Relaxed point defects in Ni5GeB2O10 (Pnma)

Each is one defect in a periodic cell, named by the atoms that it adds and removes. Nearby atoms may have rearranged, and its site needn't be the most stable one. Unless it was free, the lattice is the bulk crystal's, which may come from another functional.

One O vacancy (B16Ge8Ni40O79), relaxed in r2SCAN+U:
143
Lattice="9.192 -5.9688 0 18.3841 0 0 0 0 12.1435" pbc="T T T"
Ni 13.852 -4.487 0.029
Ni 23.047 -4.485 0.028
Ni 9.188 -2.993 0.005
Ni 18.381 -2.989 0.003
Ni 18.379 -0.008 0.005
O 10.616 -4.483 0.482
O 19.817 -4.481 0.466
O 10.536 -1.499 0.522
O 19.738 -1.497 0.535
O 5.712 -2.855 0.949
O 14.888 -2.853 0.948
O 5.704 -0.148 0.947
O 14.886 -0.145 0.958
Ni 6.978 -4.484 1.397
Ni 16.166 -4.482 1.393
Ge 6.991 -1.499 1.392
Ge 16.167 -1.499 1.394
B 11.298 -4.474 1.704
O 12.67 -4.491 1.736
B 20.496 -4.476 1.692
O 21.871 -4.486 1.731
O 17.348 -2.878 1.741
O 3.454 -1.504 1.691
B 11.255 -1.501 1.688
O 12.621 -1.507 1.698
B 20.473 -1.496 1.69
O 8.161 -0.112 1.736
O 17.349 -0.116 1.743
O 8.169 -2.883 1.752
Ni 4.602 -2.976 2.66
Ni 13.781 -2.982 2.667
Ni 4.599 -0.029 2.661
Ni 13.763 -0.04 2.677
O 19.753 -4.462 2.842
O 10.555 -4.456 2.865
O 10.588 -1.497 2.912
O 19.829 -1.483 2.927
O 15.146 -4.487 3.226
O 24.351 -4.493 3.234
O 6.06 -1.499 3.154
O 15.224 -1.506 3.154
Ni 18.383 -5.968 3.415
Ni 9.204 -2.967 3.446
Ni 18.384 -2.962 3.418
Ni 18.385 -0.021 3.417
O 8.089 -4.465 4.347
O 17.259 -4.46 4.341
O 12.751 -2.912 4.345
O 21.956 -2.88 4.337
O 3.562 -0.112 4.338
B 15.888 -4.476 4.379
B 25.092 -4.478 4.384
B 6.705 -1.507 4.39
O 8.077 -1.524 4.385
B 15.871 -1.497 4.389
O 17.237 -1.483 4.386
O 12.712 -0.163 4.352
Ni 11.558 -4.478 4.691
Ni 20.765 -4.487 4.684
Ge 11.515 -1.553 4.729
Ge 2.391 -1.498 4.687
O 19.495 -2.833 5.13
O 1.107 -0.123 5.13
O 10.254 -0.044 5.13
O 5.968 -1.496 5.541
O 15.141 -1.499 5.546
O 15.213 -4.482 5.606
O 24.416 -4.482 5.607
Ni 9.254 -4.47 6.035
Ni 9.228 -1.555 6.034
Ni 18.439 -4.476 6.051
Ni 13.789 -2.994 6.077
Ni 22.982 -2.987 6.075
Ni 18.313 -1.489 6.097
Ni 4.597 -0.004 6.072
Ni 13.774 -0.014 6.073
O 3.163 -1.494 6.541
O 12.421 -4.48 6.598
O 21.626 -4.476 6.607
O 12.396 -1.5 6.586
O 17.268 -5.835 7.015
O 26.469 -5.824 7.009
O 8.101 -3.118 6.995
O 17.268 -3.114 7.021
Ni 6.831 -1.488 7.448
Ge 15.996 -4.484 7.464
Ge 25.185 -4.479 7.458
Ni 15.995 -1.497 7.466
O 10.326 -4.469 7.745
O 14.814 -5.867 7.81
O 24.01 -5.86 7.812
B 11.692 -4.479 7.757
O 19.526 -4.474 7.765
B 20.891 -4.478 7.762
O 5.639 -3.091 7.808
O 14.816 -3.102 7.818
B 2.481 -1.495 7.766
O 10.316 -1.509 7.781
B 11.694 -1.501 7.788
O 19.491 -1.488 7.799
Ni 9.185 -5.95 8.728
Ni 18.383 -5.958 8.716
Ni 9.189 -2.999 8.725
Ni 18.378 -3.003 8.73
O 3.222 -1.5 8.919
O 12.333 -4.484 8.994
O 21.536 -4.483 9
O 12.411 -1.498 8.954
O 7.748 -4.472 9.216
O 16.939 -4.479 9.223
O 7.823 -1.497 9.299
O 17.006 -1.488 9.303
Ni 13.782 -5.959 9.488
Ni 22.976 -5.957 9.495
Ni 13.783 -3.01 9.497
Ni 22.979 -3.007 9.486
O 10.217 -5.865 10.409
O 19.411 -5.863 10.401
O 10.216 -3.103 10.408
O 19.412 -3.097 10.409
O 5.705 -1.498 10.419
O 14.89 -1.498 10.427
B 7.104 -4.479 10.456
O 14.928 -4.486 10.46
B 16.294 -4.481 10.459
O 24.123 -4.481 10.457
B 7.08 -1.498 10.451
B 16.265 -1.494 10.457
Ge 11.394 -4.484 10.76
Ge 20.588 -4.482 10.756
Ni 11.397 -1.498 10.764
Ni 20.594 -1.499 10.756
O 12.673 -5.839 11.203
O 21.867 -5.835 11.209
O 12.672 -3.135 11.211
O 21.871 -3.127 11.202
O 7.835 -4.484 11.613
O 17.025 -4.479 11.616
O 7.758 -1.501 11.678
O 16.945 -1.496 11.682
Ni 4.529 -1.502 12.122
Ni 13.707 -1.499 12.132
Ni 9.188 -0.003 12.14
